Relaxed crystal structures

CuFeF6 (P21/c), relaxed in r2SCAN+U:
{"group": "P2_1/n", "cell": {"a": 5.063, "b": 5.266, "c": 7.318, "beta": 90}, "sites": [["Fe", "2a", 0, 0, 0], ["Cu", "2d", 0, 0, 0.5], ["F", "4e", 0.6016, 0.4804, 0.2478], ["F", "4e", 0.1993, 0.3009, 0.0506], ["F", "4e", 0.6944, 0.203, 0.9499]]}
